Relaxed structures from a DFT study of H on O's site in a stack of monoclinic HfO2(010) between Mo(110) electrodes with 5.6 more O per nm²

They can include metastable forms and reference structures, such as a clean host or a free molecule. Learned potentials proposed many of the starting structures, and made any amorphous part.

A periodic cell (HHf56Mo75O123), relaxed in r2SCAN:
255
Lattice="10.59 0 0 -1.6816 10.0883 0 -0.1836 -0.7258 30.254" pbc="T T T"
Mo 7.855 5.641 0.011
Mo 7.557 0.491 0.107
Mo 4.967 2.485 0.052
Mo 7.626 3.085 0.091
Mo -0.218 3.829 0.122
Mo -0.073 6.451 0.079
Mo 8.109 8.345 0.068
Mo 0.189 9.108 0.118
Mo 3.742 3.434 2.143
Mo 3.987 6.121 2.131
Mo 4.218 8.787 2.123
Mo 0.762 0.042 2.161
Mo 3.473 0.719 2.17
Mo 6.167 1.385 2.151
Mo 8.951 2.09 2.244
Mo 1.014 2.714 2.177
Mo 6.439 4.102 2.248
Mo 1.284 5.447 2.22
Mo 6.653 6.781 2.217
Mo -1.191 7.418 2.228
Mo 1.52 8.099 2.211
Mo 6.977 9.491 2.158
Mo 9.123 4.773 2.251
Mo 7.4 0.406 4.395
Mo 10.103 1.071 4.404
Mo 2.244 1.749 4.38
Mo 4.94 2.413 4.383
Mo 7.649 3.096 4.398
Mo -0.204 3.769 4.434
Mo 2.511 4.454 4.393
Mo 5.186 5.103 4.412
Mo 7.922 5.777 4.439
Mo 0.043 6.443 4.439
Mo 2.767 7.136 4.41
Mo 5.474 7.794 4.401
Mo 8.184 8.47 4.435
Mo 0.3 9.133 4.422
Mo 3.024 9.807 4.377
Mo 1.053 2.762 6.546
Mo 0.764 0.032 6.65
Mo 3.484 0.744 6.599
Mo 6.191 1.395 6.556
Mo 8.903 2.07 6.609
Mo 3.719 3.441 6.649
Mo 6.401 4.092 6.576
Mo 9.166 4.766 6.631
Mo 6.663 6.772 6.645
Mo 1.518 8.133 6.624
Mo 4.246 8.812 6.618
Mo 6.954 9.458 6.63
Mo 1.278 5.459 6.679
Mo 3.97 6.131 6.676
Mo -1.204 7.424 6.694
Mo 10.195 1.296 8.674
Mo 7.866 5.619 8.745
Mo 2.988 9.823 8.651
Mo 2.23 1.746 8.754
Mo 5.066 2.415 8.775
Mo 7.572 2.944 8.764
Mo 2.463 4.305 8.819
Mo 5.466 7.815 8.844
Mo 0.244 9.2 8.751
Mo 7.418 0.398 8.851
Mo -0.205 3.903 8.859
Mo 5.268 5.002 8.915
Mo 0.082 6.54 8.945
Mo 2.72 7.246 8.89
Mo 7.998 8.441 8.907
O 9.389 0.076 10.005
H 5.081 1.033 10.055
O 3.549 5.48 10.078
O 9.434 5.405 10.214
O -0.947 8.105 10.251
O -0.189 2.509 10.543
O 2.47 2.928 10.568
O 6.536 5.32 10.608
O 4.093 7.902 10.56
O 6.825 7.878 10.591
O 2.061 0.247 10.651
O 7.861 2.987 10.738
O 1.369 7.123 10.652
O 7.092 0.376 10.952
Hf 3.604 1.41 11.441
Hf 8.85 1.397 11.548
Hf 8.084 6.46 11.518
Hf 2.924 6.468 11.748
Hf 6.362 3.671 11.898
Hf 0.28 8.66 11.907
Hf 0.99 3.435 11.969
Hf 5.49 8.736 11.98
O 2.05 9.699 12.478
O 2.615 4.697 12.629
O 8.892 -0.302 12.722
O 7.949 4.812 12.727
O 4.899 2.352 12.839
O -1.17 7.354 12.9
O -0.399 2.248 13.063
O 2.26 2.196 13.065
O 7.546 2.31 13.145
O 6.77 7.309 13.118
O 4.127 7.387 13.105
O 1.493 7.348 13.178
O 0.064 4.753 13.302
O 5.324 4.813 13.328
O -0.643 9.754 13.415
O 6.283 -0.299 13.539
Hf 3.695 3.688 14.072
Hf 8.969 3.696 14.102
Hf 8.18 8.706 14.096
Hf 2.863 8.772 14.16
Hf 0.162 6.432 14.536
Hf 0.985 1.371 14.579
Hf 6.296 1.432 14.569
Hf 5.474 6.465 14.563
O 9.863 0.339 15.242
O 4.479 0.44 15.167
O 3.708 5.411 15.199
O 9.027 5.407 15.226
O 2.414 2.804 15.569
O 5.063 2.844 15.626
O 7.725 2.82 15.625
O -1.034 7.83 15.643
O 1.6 7.867 15.643
O 6.897 7.861 15.615
O -0.228 2.808 15.671
O 4.24 7.856 15.694
O 1.08 5.399 16.009
O 6.373 5.401 16.033
O 1.889 0.369 16.086
O 7.174 0.396 16.081
Hf 3.627 1.444 16.718
Hf 8.946 1.425 16.712
Hf 2.817 6.464 16.706
Hf 8.11 6.467 16.709
Hf 1.057 3.675 17.136
Hf 6.36 3.676 17.143
Hf 0.232 8.705 17.147
Hf 5.526 8.725 17.154
O 3.662 -0.315 17.797
O 8.945 -0.314 17.812
O 2.805 4.721 17.794
O 8.094 4.729 17.807
O -0.364 2.288 18.189
O 4.931 2.296 18.169
O -1.203 7.339 18.176
O 4.091 7.334 18.197
O 2.278 2.294 18.262
O 7.579 2.29 18.271
O 1.448 7.325 18.275
O 6.741 7.33 18.266
O 0.157 4.732 18.63
O 5.452 4.732 18.644
O 1.017 -0.327 18.665
O 6.302 -0.327 18.665
Hf 3.711 3.693 19.303
Hf 9.004 3.685 19.3
Hf 2.867 8.725 19.302
Hf 8.168 8.727 19.304
Hf 0.999 1.414 19.74
Hf 6.3 1.418 19.742
Hf 0.162 6.46 19.746
Hf 5.448 6.472 19.738
O 4.547 0.374 20.401
O 9.847 0.376 20.4
O 3.701 5.425 20.395
O 8.999 5.428 20.387
O 2.432 2.806 20.782
O 5.075 2.812 20.848
O 7.723 2.817 20.773
O 1.585 7.865 20.784
O 6.876 7.87 20.776
O -0.22 2.816 20.853
O -1.06 7.855 20.862
O 4.229 7.852 20.882
O 7.2 0.377 21.244
O 1.067 5.414 21.236
O 6.352 5.427 21.231
O 1.902 0.378 21.256
Hf 3.646 1.417 21.897
Hf 8.945 1.434 21.897
Hf 2.801 6.477 21.912
Hf 8.092 6.481 21.89
Hf 1.07 3.66 22.329
Hf 6.356 3.687 22.316
Hf 0.228 8.72 22.337
Hf 5.507 8.727 22.345
O 3.643 -0.305 23.032
O 8.939 -0.299 23.013
O 2.808 4.729 22.989
O 8.098 4.738 22.961
O -0.35 2.274 23.371
O 4.926 2.288 23.362
O 7.577 2.295 23.415
O 1.435 7.332 23.426
O 4.07 7.347 23.423
O 6.724 7.336 23.432
O -1.212 7.351 23.379
O 2.288 2.286 23.475
O 6.265 -0.305 23.822
O 0.163 4.729 23.802
O 5.448 4.728 23.823
O 1.032 -0.313 23.858
Hf 3.702 3.68 24.478
Hf 9.004 3.697 24.451
Hf 2.872 8.764 24.53
Hf 8.186 8.753 24.471
Hf 6.273 1.448 24.907
Hf 0.167 6.44 24.904
Hf 5.457 6.451 24.933
Hf 1.033 1.398 24.989
O 3.731 5.365 25.628
O 9.009 5.427 25.569
O 9.952 0.32 25.687
O 4.607 0.364 25.727
O 7.682 2.874 25.887
O 1.599 7.804 25.916
O 6.932 7.871 25.911
O -0.266 2.813 25.982
O 5.079 2.825 26.007
O 2.381 2.877 25.992
O -1.02 7.854 26.083
O 4.254 7.777 26.18
O 7.294 0.339 26.265
O 1.033 5.408 26.429
O 6.401 5.476 26.414
O 2.087 0.364 26.477
Hf 8.879 1.518 27.037
Hf 2.784 6.367 27.123
Hf 8.161 6.506 27.124
Hf 3.683 1.669 27.152
Hf 0.3 8.652 27.434
Hf 5.684 8.759 27.376
Hf 6.418 3.742 27.513
Hf 0.875 3.614 27.58
O 8.076 4.836 28.231
O 7.391 2.189 28.322
O 8.702 -0.091 28.39
O 1.972 7.802 28.443
O -0.46 2.24 28.487
O 2.167 2.347 28.517
O 4.724 3.058 28.501
O 2.135 4.947 28.54
O 6.801 7.383 28.487
O -0.887 7.207 28.645
O 3.939 0.479 28.841
O 4.211 6.065 28.831
O 1.1 -0.275 28.932
O 4.495 8.79 29.035
Mo 9.918 0.375 30.082
Mo 2.119 1.007 30.209
Mo 2.177 3.663 30.237
Mo 5.008 4.46 30.173
Mo 2.483 6.344 30.172
Mo 5.386 7.069 30.179
Mo 2.661 8.994 30.191

A periodic cell (HHf56Mo75O123), relaxed in r2SCAN:
255
Lattice="10.59 0 0 -1.6816 10.0883 0 -0.1836 -0.7258 30.254" pbc="T T T"
Mo 4.969 2.489 0.049
Mo 7.86 5.646 0.008
Mo 7.557 0.497 0.104
Mo 7.629 3.091 0.089
Mo -0.214 3.834 0.121
Mo -0.069 6.459 0.077
Mo 8.113 8.353 0.065
Mo 0.188 9.117 0.114
Mo 6.169 1.394 2.147
Mo 3.742 3.443 2.138
Mo 3.986 6.129 2.123
Mo 4.218 8.795 2.118
Mo 0.766 0.05 2.161
Mo 3.473 0.727 2.169
Mo 8.954 2.098 2.24
Mo 1.015 2.722 2.176
Mo 6.44 4.113 2.241
Mo 9.125 4.779 2.248
Mo 1.285 5.455 2.218
Mo 6.656 6.79 2.212
Mo -1.188 7.426 2.224
Mo 1.522 8.108 2.209
Mo 6.979 9.5 2.153
Mo 7.409 0.417 4.385
Mo 10.106 1.079 4.403
Mo 2.246 1.756 4.384
Mo 4.94 2.424 4.374
Mo 7.651 3.105 4.393
Mo -0.205 3.774 4.434
Mo 2.512 4.466 4.388
Mo 5.186 5.114 4.402
Mo 7.924 5.79 4.434
Mo 0.044 6.454 4.438
Mo 2.764 7.147 4.403
Mo 5.472 7.806 4.392
Mo 8.19 8.482 4.431
Mo 0.299 9.144 4.421
Mo 3.025 9.822 4.372
Mo 6.19 1.405 6.543
Mo 3.493 0.76 6.602
Mo 8.903 2.077 6.616
Mo 1.057 2.779 6.552
Mo 3.718 3.452 6.635
Mo 6.404 4.107 6.557
Mo 9.166 4.779 6.631
Mo 6.668 6.791 6.627
Mo 1.517 8.147 6.628
Mo 4.24 8.829 6.607
Mo 6.951 9.466 6.626
Mo 0.765 0.048 6.658
Mo 1.273 5.471 6.677
Mo 3.968 6.146 6.666
Mo -1.203 7.436 6.692
Mo 10.188 1.295 8.67
Mo 5.026 2.417 8.733
Mo 7.572 2.962 8.723
Mo 7.859 5.638 8.734
Mo 0.248 9.201 8.746
Mo 3.039 9.826 8.653
Mo 2.253 1.739 8.791
Mo 2.459 4.297 8.83
Mo 5.261 5.082 8.84
Mo 5.458 7.835 8.843
Mo 7.374 0.409 8.852
Mo -0.186 3.904 8.864
Mo 0.078 6.54 8.938
Mo 2.708 7.247 8.89
Mo 8.003 8.446 8.907
O 9.345 0.088 10.003
O 3.566 5.473 10.073
O 9.421 5.415 10.208
O -0.95 8.123 10.256
O -0.207 2.523 10.546
O 4.069 7.926 10.547
H 5.084 2.634 10.568
O 2.488 2.92 10.582
O 6.516 5.286 10.61
O 1.363 7.117 10.649
O 6.809 7.871 10.583
O 2.078 0.263 10.658
O 7.81 2.967 10.712
O 7.029 0.392 10.959
Hf 3.655 1.396 11.44
Hf 8.831 1.406 11.542
Hf 8.067 6.454 11.513
Hf 2.921 6.461 11.741
Hf 6.372 3.668 11.945
Hf 0.281 8.661 11.899
Hf 0.998 3.423 11.968
Hf 5.476 8.743 11.974
O 2.076 9.686 12.459
O 2.621 4.694 12.63
O 8.884 -0.303 12.702
O 7.954 4.803 12.731
O 4.911 2.328 12.919
O -1.176 7.348 12.89
O -0.397 2.238 13.057
O 2.271 2.186 13.062
O 6.764 7.307 13.114
O 4.126 7.383 13.095
O 7.556 2.309 13.151
O 1.491 7.348 13.175
O 0.072 4.743 13.305
O 5.32 4.812 13.339
O -0.639 9.746 13.413
O 6.291 -0.307 13.554
Hf 3.688 3.682 14.085
Hf 8.983 3.688 14.112
Hf 8.174 8.704 14.085
Hf 2.865 8.766 14.162
Hf 0.16 6.431 14.532
Hf 0.987 1.363 14.573
Hf 6.286 1.431 14.575
Hf 5.47 6.468 14.566
O 9.857 0.337 15.231
O 4.475 0.431 15.174
O 3.706 5.411 15.204
O 9.029 5.403 15.225
O 2.41 2.8 15.571
O 5.058 2.841 15.648
O 7.722 2.818 15.626
O -1.038 7.829 15.637
O 1.596 7.863 15.642
O 6.894 7.861 15.611
O -0.228 2.804 15.668
O 4.236 7.855 15.692
O 1.077 5.397 16.008
O 6.373 5.4 16.032
O 1.885 0.367 16.087
O 7.169 0.395 16.091
Hf 3.626 1.44 16.725
Hf 8.944 1.42 16.711
Hf 2.813 6.463 16.708
Hf 8.108 6.467 16.706
Hf 1.055 3.673 17.136
Hf 6.359 3.675 17.147
Hf 0.228 8.702 17.145
Hf 5.524 8.724 17.155
O 3.66 -0.318 17.798
O 8.947 -0.318 17.81
O 2.802 4.718 17.795
O 8.095 4.729 17.806
O -0.365 2.286 18.186
O 4.93 2.292 18.179
O -1.203 7.337 18.173
O 4.089 7.333 18.196
O 2.276 2.292 18.262
O 7.579 2.289 18.272
O 1.446 7.323 18.275
O 6.741 7.328 18.265
O 0.156 4.73 18.631
O 5.45 4.731 18.644
O 1.017 -0.329 18.665
O 6.304 -0.33 18.669
Hf 3.71 3.692 19.305
Hf 9.003 3.684 19.299
Hf 2.867 8.724 19.304
Hf 8.168 8.725 19.303
Hf 0.998 1.412 19.74
Hf 6.299 1.418 19.743
Hf 0.162 6.458 19.746
Hf 5.448 6.472 19.738
O 4.547 0.373 20.403
O 9.846 0.375 20.398
O 3.702 5.425 20.395
O 9 5.427 20.386
O 2.432 2.806 20.782
O 7.723 2.817 20.773
O 1.585 7.864 20.784
O 6.876 7.87 20.776
O -0.219 2.815 20.852
O 5.075 2.812 20.85
O -1.06 7.854 20.86
O 4.229 7.852 20.883
O 7.201 0.378 21.245
O 1.068 5.413 21.235
O 6.353 5.427 21.23
O 1.902 0.378 21.255
Hf 3.647 1.418 21.898
Hf 8.945 1.434 21.896
Hf 2.801 6.477 21.913
Hf 8.092 6.482 21.889
Hf 1.071 3.66 22.329
Hf 6.357 3.688 22.316
Hf 0.229 8.72 22.336
Hf 5.508 8.727 22.345
O 3.644 -0.305 23.031
O 8.94 -0.299 23.012
O 2.809 4.729 22.988
O 8.1 4.739 22.96
O -0.349 2.276 23.37
O 4.927 2.289 23.362
O 7.579 2.296 23.414
O 1.436 7.333 23.425
O 4.072 7.348 23.422
O 6.726 7.337 23.431
O -1.21 7.353 23.377
O 2.29 2.287 23.473
O 6.267 -0.303 23.821
O 0.165 4.73 23.801
O 5.449 4.729 23.822
O 1.034 -0.311 23.857
Hf 3.704 3.682 24.477
Hf 9.006 3.699 24.451
Hf 2.874 8.766 24.53
Hf 8.188 8.755 24.471
Hf 6.275 1.45 24.907
Hf 0.169 6.441 24.904
Hf 5.459 6.453 24.933
Hf 1.036 1.4 24.989
O 3.733 5.367 25.627
O 9.011 5.43 25.567
O 9.955 0.323 25.685
O 4.61 0.367 25.726
O 7.684 2.876 25.885
O 1.601 7.807 25.915
O 6.934 7.873 25.908
O -0.264 2.816 25.982
O 5.081 2.828 26.006
O 2.383 2.88 25.99
O -1.017 7.857 26.081
O 4.256 7.78 26.178
O 7.297 0.342 26.262
O 1.035 5.411 26.429
O 6.403 5.479 26.413
O 2.089 0.367 26.475
Hf 8.881 1.521 27.036
Hf 2.787 6.371 27.122
Hf 8.163 6.509 27.122
Hf 3.685 1.673 27.15
Hf 0.302 8.655 27.433
Hf 5.686 8.763 27.375
Hf 6.42 3.745 27.513
Hf 0.876 3.619 27.581
O 8.081 4.838 28.227
O 7.393 2.191 28.32
O 8.705 -0.088 28.387
O 1.975 7.806 28.443
O -0.459 2.241 28.488
O 2.169 2.352 28.514
O 4.725 3.064 28.5
O 2.137 4.952 28.538
O 6.804 7.387 28.485
O -0.886 7.213 28.642
O 3.941 0.483 28.837
O 4.213 6.07 28.828
O 1.101 -0.268 28.928
O 4.496 8.797 29.031
Mo 9.92 0.384 30.076
Mo 2.12 1.013 30.206
Mo 2.178 3.669 30.235
Mo 5.011 4.464 30.17
Mo 2.485 6.35 30.169
Mo 5.388 7.075 30.177
Mo 2.661 9.002 30.188

A periodic cell (HHf56Mo75O123), relaxed in r2SCAN:
255
Lattice="10.59 0 0 -1.6816 10.0883 0 -0.1836 -0.7258 30.254" pbc="T T T"
Mo 4.956 2.476 0.048
Mo 7.844 5.635 0.011
Mo 7.538 0.487 0.105
Mo 7.616 3.078 0.086
Mo -0.229 3.826 0.117
Mo -0.086 6.45 0.077
Mo 8.105 8.348 0.065
Mo 0.183 9.107 0.112
Mo 6.148 1.384 2.142
Mo 3.721 3.431 2.139
Mo 3.967 6.121 2.117
Mo 4.197 8.782 2.125
Mo 6.961 9.493 2.149
Mo 0.748 0.041 2.166
Mo 3.452 0.717 2.167
Mo 8.932 2.089 2.24
Mo 0.995 2.711 2.168
Mo 6.419 4.103 2.239
Mo 9.109 4.768 2.247
Mo 1.268 5.443 2.216
Mo 6.64 6.78 2.205
Mo -1.203 7.415 2.223
Mo 1.501 8.099 2.21
Mo 7.391 0.402 4.388
Mo 10.093 1.068 4.399
Mo 2.22 1.733 4.393
Mo 4.918 2.408 4.372
Mo 7.631 3.087 4.382
Mo -0.224 3.762 4.436
Mo 2.493 4.448 4.377
Mo 5.171 5.106 4.395
Mo 7.907 5.779 4.423
Mo 0.033 6.448 4.444
Mo 2.741 7.126 4.403
Mo 5.45 7.792 4.385
Mo 8.173 8.471 4.43
Mo 0.283 9.13 4.426
Mo 3.001 9.81 4.375
Mo 6.153 1.389 6.538
Mo 6.391 4.111 6.528
Mo 3.448 0.74 6.622
Mo 8.882 2.059 6.624
Mo 1.025 2.77 6.573
Mo 3.684 3.434 6.613
Mo 9.142 4.759 6.61
Mo 6.662 6.794 6.634
Mo 4.197 8.807 6.606
Mo 6.921 9.459 6.621
Mo 0.732 0.033 6.666
Mo 1.245 5.471 6.677
Mo 3.946 6.12 6.656
Mo -1.243 7.408 6.683
Mo 1.512 8.17 6.651
Mo 4.993 2.467 8.647
Mo 10.129 1.228 8.683
Mo 7.585 3.004 8.656
Mo 7.854 5.631 8.731
Mo 0.161 9.12 8.738
Mo 7.243 0.359 8.777
Mo 2.256 1.665 8.822
Mo 5.248 5.062 8.823
Mo 0.092 6.472 8.822
Mo 2.763 7.188 8.847
Mo 5.458 7.799 8.832
Mo 3.1 9.848 8.77
Mo -0.133 3.818 8.89
Mo 2.402 4.19 8.893
Mo 8.013 8.499 8.965
O 8.994 0.215 10.037
O 3.522 5.398 10.05
O 9.426 5.447 10.162
O 2.352 0.123 10.547
H 5.131 2.828 10.489
O 4.104 7.7 10.531
O -0.143 2.505 10.601
O 2.63 2.769 10.613
O 6.581 5.285 10.591
O 1.318 7.169 10.597
O 6.729 7.904 10.559
O -1.198 8.233 10.557
O 7.697 2.678 10.674
O 5.868 0.204 10.807
Hf 4.011 1.236 11.357
Hf 8.108 6.565 11.485
Hf 8.976 1.503 11.668
Hf 2.869 6.456 11.706
Hf 6.453 3.715 11.943
Hf 0.275 8.66 11.943
Hf 5.312 8.775 11.888
Hf 1.159 3.396 11.984
O 8.762 -0.272 12.621
O 2.715 4.683 12.609
O 2.03 9.693 12.593
O 8.068 4.801 12.657
O 5.006 2.334 12.902
O -1.173 7.332 12.995
O -0.313 2.269 13.094
O 6.756 7.334 13.076
O 4.117 7.406 13.055
O 2.337 2.203 13.153
O 7.643 2.329 13.164
O 1.494 7.327 13.169
O 0.166 4.737 13.345
O 0.966 -0.289 13.355
O 5.391 4.803 13.359
O 6.295 -0.282 13.528
Hf 3.742 3.657 14.088
Hf 9.049 3.735 14.125
Hf 8.134 8.74 14.05
Hf 2.878 8.766 14.196
Hf 0.174 6.448 14.545
Hf 5.491 6.483 14.544
Hf 1.031 1.379 14.596
Hf 6.329 1.448 14.581
O 4.54 0.431 15.217
O 9.849 0.363 15.204
O 3.718 5.422 15.179
O 9.047 5.418 15.236
O 2.457 2.812 15.619
O 5.101 2.85 15.64
O 7.759 2.837 15.629
O 1.605 7.864 15.646
O 6.902 7.88 15.589
O -0.186 2.808 15.682
O -1.045 7.862 15.652
O 4.257 7.857 15.688
O 1.088 5.41 16.042
O 6.388 5.426 16.029
O 1.921 0.355 16.078
O 7.199 0.403 16.086
Hf 3.658 1.443 16.741
Hf 8.968 1.433 16.713
Hf 2.835 6.453 16.706
Hf 8.121 6.498 16.705
Hf 6.39 3.698 17.145
Hf 1.086 3.681 17.15
Hf 0.239 8.701 17.157
Hf 5.539 8.734 17.154
O 3.668 -0.314 17.815
O 8.967 -0.311 17.805
O 2.835 4.724 17.802
O 8.119 4.749 17.803
O -0.344 2.293 18.193
O 4.956 2.304 18.177
O -1.187 7.341 18.185
O 4.106 7.34 18.195
O 2.302 2.295 18.282
O 7.6 2.302 18.271
O 1.463 7.326 18.28
O 6.756 7.341 18.258
O 0.182 4.732 18.649
O 5.474 4.74 18.649
O 1.027 -0.319 18.663
O 6.318 -0.32 18.663
Hf 3.733 3.694 19.315
Hf 9.021 3.694 19.299
Hf 2.882 8.726 19.307
Hf 8.183 8.735 19.307
Hf 1.014 1.421 19.746
Hf 6.318 1.426 19.742
Hf 5.463 6.48 19.738
Hf 0.178 6.464 19.751
O 4.566 0.379 20.406
O 9.86 0.38 20.402
O 3.718 5.431 20.399
O 9.013 5.434 20.391
O 2.448 2.813 20.793
O 5.091 2.817 20.85
O 7.738 2.823 20.773
O 1.599 7.869 20.789
O 6.889 7.874 20.773
O -0.206 2.82 20.856
O -1.048 7.862 20.864
O 4.243 7.857 20.884
O 7.216 0.382 21.243
O 1.081 5.42 21.243
O 6.364 5.434 21.233
O 1.917 0.381 21.257
Hf 3.661 1.418 21.899
Hf 8.957 1.439 21.897
Hf 2.814 6.48 21.916
Hf 8.103 6.487 21.89
Hf 1.083 3.664 22.333
Hf 6.369 3.693 22.317
Hf 0.24 8.723 22.339
Hf 5.518 8.733 22.346
O 3.653 -0.302 23.035
O 8.949 -0.295 23.014
O 2.819 4.733 22.994
O 8.108 4.744 22.963
O -0.339 2.277 23.372
O 4.937 2.292 23.362
O 7.588 2.299 23.415
O 1.446 7.336 23.429
O 6.734 7.341 23.432
O -1.202 7.354 23.38
O 4.081 7.35 23.424
O 2.299 2.289 23.479
O 6.273 -0.301 23.82
O 0.171 4.733 23.803
O 5.456 4.731 23.823
O 1.04 -0.31 23.858
Hf 3.711 3.682 24.48
Hf 9.013 3.7 24.452
Hf 2.881 8.765 24.532
Hf 8.193 8.755 24.473
Hf 6.28 1.451 24.905
Hf 0.173 6.444 24.905
Hf 5.464 6.455 24.933
Hf 1.04 1.401 24.987
O 3.739 5.366 25.631
O 9.017 5.429 25.571
O 9.959 0.322 25.688
O 4.614 0.367 25.725
O 7.687 2.877 25.886
O 1.603 7.808 25.918
O 6.936 7.873 25.91
O -0.26 2.815 25.976
O 5.084 2.826 26.006
O 2.385 2.88 25.995
O -1.016 7.857 26.081
O 4.257 7.779 26.178
O 7.299 0.34 26.261
O 1.04 5.409 26.425
O 6.406 5.477 26.412
O 2.09 0.367 26.477
Hf 8.883 1.52 27.034
Hf 2.787 6.369 27.122
Hf 8.164 6.506 27.123
Hf 3.687 1.666 27.153
Hf 0.301 8.656 27.435
Hf 5.686 8.761 27.375
Hf 6.42 3.742 27.511
Hf 0.882 3.613 27.572
O 8.076 4.837 28.231
O 7.39 2.187 28.318
O 8.701 -0.089 28.389
O 1.966 7.797 28.445
O -0.463 2.252 28.478
O 2.167 2.343 28.517
O 4.723 3.058 28.497
O 2.133 4.947 28.537
O 6.799 7.382 28.485
O -0.889 7.206 28.639
O 3.941 0.47 28.831
O 4.208 6.06 28.827
O 1.085 -0.274 28.932
O 4.487 8.786 29.027
Mo 9.91 0.365 30.083
Mo 2.093 1.012 30.216
Mo 2.164 3.663 30.233
Mo 4.998 4.452 30.167
Mo 2.477 6.339 30.171
Mo 5.381 7.065 30.174
Mo 2.651 8.991 30.187
